Relaxed surfaces of HfSrLa2O8Rb4 (Cmce)

Miller indices refer to the conventional cell with roughly a = 7.3 Å, b = 12.6 Å, c = 13.0 Å. A slab's termination, or an adsorbate's site, needn't be the most stable one. Unless it was free, the lattice is the bulk crystal's, which may come from another functional.

A (001) slab (2 Hf, 4 La, 16 O, 8 Rb and 2 Sr atoms), relaxed in r2SCAN+rVV10:
32
Lattice="7.1647 0 0 3.493 6.2556 0 0 0 28.8002" pbc="T T F"
Rb 7.118 2.141 8.228
Rb 3.607 2.341 8.179
O 1.841 1.193 9.865
O 5.315 1.364 9.981
O 6.93 3.955 10.095
O 3.725 3.938 10.152
La 7.071 6.19 11.014
Sr 3.499 6.209 11.081
Hf 5.327 3.107 11.246
La 1.758 3.108 11.305
O 3.763 2.113 12.341
O 5.368 4.951 12.304
O 6.906 2.211 12.381
O 8.777 5.212 12.355
Rb 1.723 1.005 14.39
Rb 5.368 1.006 14.357
Rb 3.532 4.134 14.443
Rb 7.052 4.133 14.41
O 3.449 2.084 16.445
O 5.07 5.339 16.42
O 7.204 1.823 16.496
O 9.092 5.241 16.459
La 7.087 6.235 17.496
Hf 3.491 6.234 17.554
Sr 5.335 3.081 17.719
La 1.742 3.063 17.786
O 5.56 0.81 18.648
O 1.601 0.827 18.705
O 3.479 4.492 18.819
O 7.17 4.321 18.935
Rb 5.282 5.269 20.572
Rb 8.936 5.468 20.622

A (010) slab (4 Hf, 8 La, 32 O, 16 Rb and 4 Sr atoms), relaxed in r2SCAN+rVV10 with the first 28 atoms held:
64
Lattice="7.2536 0 0 0 12.9002 0 0 0 29.2436" pbc="T T F"
O 3.627 7.685 12.103
O 0 11.666 12.103
La 1.813 0 13.04
La 5.44 0 13.04
La 1.813 6.45 13.04
La 5.44 6.45 13.04
O 3.627 1.235 13.976
O 0 5.215 13.976
Rb 0 9.69 14.129
Rb 3.627 9.66 14.129
O 0 1.136 14.294
O 3.627 5.314 14.294
Rb 1.813 3.225 15.115
Rb 5.44 3.225 15.115
O 2.078 7.596 15.197
O 5.176 7.596 15.197
O 1.549 11.755 15.197
O 5.704 11.755 15.197
Hf 0 0 16.129
Sr 3.627 0 16.129
Sr 0 6.45 16.129
Hf 3.627 6.45 16.129
O 1.549 1.145 17.062
O 5.704 1.145 17.062
O 2.078 5.305 17.062
O 5.176 5.305 17.062
Rb 1.813 9.675 17.144
Rb 5.44 9.675 17.144
Rb 0 9.553 7.844
Rb 3.627 9.798 7.844
O 1.499 7.729 9.105
O 5.755 7.729 9.105
O 2.128 11.621 9.105
O 5.125 11.621 9.105
Sr 3.627 6.612 9.856
Sr 0 12.738 9.856
Hf 0 6.749 10.111
Hf 3.627 12.602 10.111
O 2.085 0.986 10.828
O 5.169 0.986 10.828
O 1.542 5.464 10.828
O 5.712 5.464 10.828
Rb 1.813 9.675 11.041
Rb 5.44 9.675 11.041
Rb 3.627 3.175 11.503
Rb 0 3.275 11.503
O 0 7.713 11.86
O 3.627 11.637 11.86
O 3.627 7.528 17.918
O 0 11.822 17.918
Rb 0 3.224 18.013
Rb 3.627 3.226 18.013
O 0 7.615 18.308
O 3.627 11.736 18.308
La 1.803 0.079 19.152
La 5.45 0.079 19.152
La 1.824 6.371 19.152
La 5.43 6.371 19.152
O 3.627 1.342 19.983
O 0 5.108 19.983
O 0 1.245 20.151
O 3.627 5.205 20.151
Rb 1.813 3.225 21.248
Rb 5.44 3.225 21.248

A (110) slab (4 Hf, 8 La, 32 O, 16 Rb and 4 Sr atoms), relaxed in r2SCAN+rVV10 with the first 26 atoms held:
64
Lattice="7.1647 0 0 0 12.9002 0 0 0 29.5138" pbc="T T F"
Rb 7.097 3.24 12.18
O 0.074 7.586 12.264
O 3.245 7.596 12.329
Sr 1.657 0 13.193
La 5.239 0 13.193
Hf 1.657 6.45 13.193
La 5.239 6.45 13.193
O 0.069 5.305 14.057
O 3.24 5.314 14.122
Rb 3.382 9.66 14.206
Rb 7.029 9.675 14.243
O 3.514 1.235 14.283
O 6.966 1.145 14.513
O 1.677 7.596 15.001
O 5.129 7.685 15.231
Rb 1.614 3.225 15.271
Rb 5.261 3.21 15.308
O 5.403 11.764 15.392
O 1.409 11.755 15.457
La 3.404 0 16.321
Hf 6.986 0 16.321
La 3.404 6.45 16.321
Sr 6.986 6.45 16.321
O 1.404 1.136 17.25
O 5.398 1.145 17.185
Rb 1.546 9.69 17.333
Rb 7.069 9.505 7.936
Rb 3.488 9.632 8.023
O 1.599 7.729 9.063
O 5.391 7.811 9.24
O 1.9 11.628 9.263
O 5.004 11.675 9.253
La 7.049 12.774 9.989
Sr 3.463 6.522 10.096
La 7.095 6.476 10.071
Hf 3.436 12.594 10.272
O 1.897 0.99 10.855
O 5.019 0.956 10.981
O 5.339 5.26 11.161
Rb 1.643 9.574 11.163
Rb 5.257 9.583 11.227
O 1.64 5.347 11.431
Rb 3.445 3.218 11.78
O 3.466 11.617 11.981
O 6.987 11.745 11.975
O 5.177 5.167 17.532
O 1.656 5.295 17.539
Rb 5.198 9.668 17.734
O 7.003 11.797 18.083
Rb 3.386 3.133 18.287
Rb 7 3.124 18.35
O 3.304 11.71 18.353
O 3.624 7.406 18.533
O 6.746 7.44 18.659
Hf 5.207 6.144 19.241
La 1.548 0.026 19.443
Sr 5.18 0.072 19.418
La 1.594 6.324 19.525
O 3.252 1.361 20.273
O 3.639 5.224 20.261
O 6.743 5.178 20.251
O 7.044 1.279 20.451
Rb 5.155 3.181 21.491
Rb 1.574 3.055 21.578

A (021) slab (4 Hf, 8 La, 32 O, 16 Rb and 4 Sr atoms), relaxed in r2SCAN+rVV10 with the first 28 atoms held:
64
Lattice="7.2536 0 0 3.6268 14.3036 0 0 0 27.2165" pbc="T T F"
O 3.627 2.437 11.718
Rb 1.813 0.199 11.88
Rb 5.44 0.199 11.88
O 7.254 2.486 12.047
La 1.813 4.004 12.358
La 5.44 4.004 12.358
Hf 3.627 11.156 12.358
Sr 7.254 11.156 12.358
O 3.627 5.522 12.669
Rb 5.44 7.809 12.836
Rb 9.067 7.809 12.836
O 7.254 5.57 12.998
O 3.627 12.973 13.523
O 5.176 10.525 13.694
O 9.331 10.525 13.694
O 7.254 13.199 13.767
Rb 3.627 1.552 14.74
Rb 7.254 1.579 14.727
O 1.549 3.903 14.798
O 5.704 3.903 14.798
Sr 3.627 5.338 15.144
Hf 7.254 5.338 15.144
La 5.44 12.49 15.144
La 9.067 12.49 15.144
O 5.704 6.774 15.491
O 8.803 6.774 15.491
Rb 3.627 9.125 15.549
Rb 7.254 9.097 15.562
Rb 7.254 13.735 8.013
O 3.627 10.422 8.267
O 7.254 11.157 8.678
Rb 3.627 13.171 9.003
O 2.123 1.403 9.228
O 5.131 1.403 9.228
Sr 7.254 2.596 9.521
La 5.452 10.115 9.549
La 9.055 10.115 9.549
Hf 3.627 2.638 9.756
Rb 7.254 6.234 9.826
O 2.059 4.173 9.947
O 5.194 4.173 9.947
Rb 3.627 6.402 9.922
O 7.254 8.826 10.671
O 5.138 11.848 11.081
O 9.369 11.848 11.081
O 3.627 9.383 11.224
O 2.076 0.21 16.546
O 5.178 0.21 16.546
O 3.627 11.808 16.572
O 7.254 11.836 16.728
O 7.254 5.06 17.238
Rb 1.828 2.966 17.522
Rb 5.426 2.966 17.522
O 3.627 5.111 17.63
La 1.807 6.715 17.848
La 5.446 6.715 17.848
Hf 7.254 13.516 17.852
O 3.627 8.112 18.089
Sr 3.627 13.698 18.079
O 7.254 8.114 18.256
Rb 5.445 10.479 18.733
Rb 9.062 10.479 18.733
O 5.742 13.161 19.038
O 8.765 13.161 19.038

A (001) slab (4 Hf, 8 La, 32 O, 16 Rb and 4 Sr atoms), relaxed in r2SCAN+rVV10 with the first 36 atoms held:
64
Lattice="7.1647 0 0 3.493 6.2556 0 0 0 41.7003" pbc="T T F"
Rb 1.725 1.013 14.415
Rb 5.372 1.05 14.4
Rb 7.054 4.14 14.385
Rb 3.536 4.178 14.4
O 3.472 2.038 16.39
O 7.185 1.808 16.48
O 9.075 5.326 16.489
O 5.081 5.392 16.48
Hf 0 0 17.625
La 3.582 0 17.625
La 1.746 3.128 17.625
Sr 5.329 3.128 17.625
O 1.583 0.929 18.761
O 5.576 0.864 18.771
O 3.473 4.448 18.771
O 7.186 4.218 18.86
Rb 8.933 5.243 20.835
Rb 3.604 2.115 20.865
Rb 7.122 2.078 20.85
Rb 5.286 5.205 20.85
O 1.857 1.09 22.841
O 5.309 1.32 22.93
O 3.741 3.992 22.93
O 6.912 4.057 22.939
Sr 0 0 24.075
La 3.582 0 24.075
La 1.746 3.128 24.075
Hf 5.329 3.128 24.075
O 3.746 2.199 25.212
O 6.917 2.264 25.221
O 5.349 4.936 25.221
O 8.801 5.166 25.31
Rb 1.725 1.013 27.316
Rb 5.372 1.05 27.3
Rb 7.054 4.14 27.285
Rb 3.536 4.178 27.3
Rb 7.12 2.159 8.225
Rb 3.61 2.351 8.175
O 1.846 1.206 9.865
O 5.317 1.379 9.979
O 3.729 3.957 10.144
O 6.932 3.979 10.091
La 7.076 6.212 11.024
Sr 3.501 6.229 11.083
Hf 5.331 3.125 11.24
La 1.761 3.125 11.294
O 3.765 2.141 12.338
O 5.37 4.966 12.308
O 6.911 2.232 12.369
O 8.783 5.223 12.363
O 3.454 2.095 29.338
O 5.076 5.36 29.331
O 7.206 1.838 29.393
O 9.094 5.269 29.362
La 7.09 6.252 30.406
Hf 3.495 6.252 30.461
Sr 5.337 3.101 30.618
La 1.747 3.084 30.676
O 5.565 0.829 31.556
O 1.604 0.851 31.61
O 3.481 4.507 31.721
O 7.175 4.334 31.835
Rb 5.284 5.287 33.476
Rb 8.939 5.479 33.526
